Relaxed crystal structures

NiPtSn (P63/mmc), relaxed in r2SCAN:
{"group": "P6_3/mmc", "cell": {"a": 4.362, "c": 5.525}, "sites": [["Pt", "2a", 0, 0, 0], ["Ni", "2c", "1/3", "2/3", 0.25], ["Sn", "2d", "1/3", "2/3", 0.75]]}

NiZnGe (P63/mmc), relaxed in r2SCAN:
{"group": "P6_3/mmc", "cell": {"a": 4.103, "c": 5.551}, "sites": [["Zn", "2a", 0, 0, 0], ["Ni", "2c", "1/3", "2/3", 0.25], ["Ge", "2d", "1/3", "2/3", 0.75]]}

NiZn2 (P63/mmc), relaxed in r2SCAN:
{"group": "P6_3/mmc", "cell": {"a": 4.14, "c": 5.016}, "sites": [["Zn", "2a", 0, 0, 0], ["Ni", "2c", "1/3", "2/3", 0.25], ["Zn", "2d", "1/3", "2/3", 0.75]]}

NiCuGe (P63/mmc), relaxed in r2SCAN:
{"group": "P6_3/mmc", "cell": {"a": 4.08, "c": 5.047}, "sites": [["Cu", "2a", 0, 0, 0], ["Ni", "2c", "1/3", "2/3", 0.25], ["Ge", "2d", "1/3", "2/3", 0.75]]}

NiIrSn (P63/mmc), relaxed in r2SCAN:
{"group": "P6_3/mmc", "cell": {"a": 4.285, "c": 5.539}, "sites": [["Ir", "2a", 0, 0, 0], ["Ni", "2c", "1/3", "2/3", 0.25], ["Sn", "2d", "1/3", "2/3", 0.75]]}

NiPdGe (P63/mmc), relaxed in PBEsol:
{"group": "P6_3/mmc", "cell": {"a": 4.059, "c": 5.465}, "sites": [["Pd", "2a", 0, 0, 0], ["Ni", "2c", "1/3", "2/3", 0.25], ["Ge", "2d", "1/3", "2/3", 0.75]]}

FeNiSn (Cmcm), relaxed in r2SCAN:
{"group": "Cmcm", "cell": {"a": 4.086, "b": 8.137, "c": 5.226}, "sites": [["Fe", "4a", 0, 0, 0], ["Ni", "4c", 0, 0.3756, 0.25], ["Sn", "4c", 0, 0.6854, 0.25]]}

NiIrSb (P63/mmc), relaxed in r2SCAN:
{"group": "P6_3/mmc", "cell": {"a": 4.281, "c": 5.628}, "sites": [["Ir", "2a", 0, 0, 0], ["Ni", "2c", "1/3", "2/3", 0.25], ["Sb", "2d", "1/3", "2/3", 0.75]]}

LiNiGe (P63/mmc), relaxed in r2SCAN:
{"group": "P6_3/mmc", "cell": {"a": 4.129, "c": 5.067}, "sites": [["Li", "2a", 0, 0, 0], ["Ni", "2c", "1/3", "2/3", 0.25], ["Ge", "2d", "1/3", "2/3", 0.75]]}
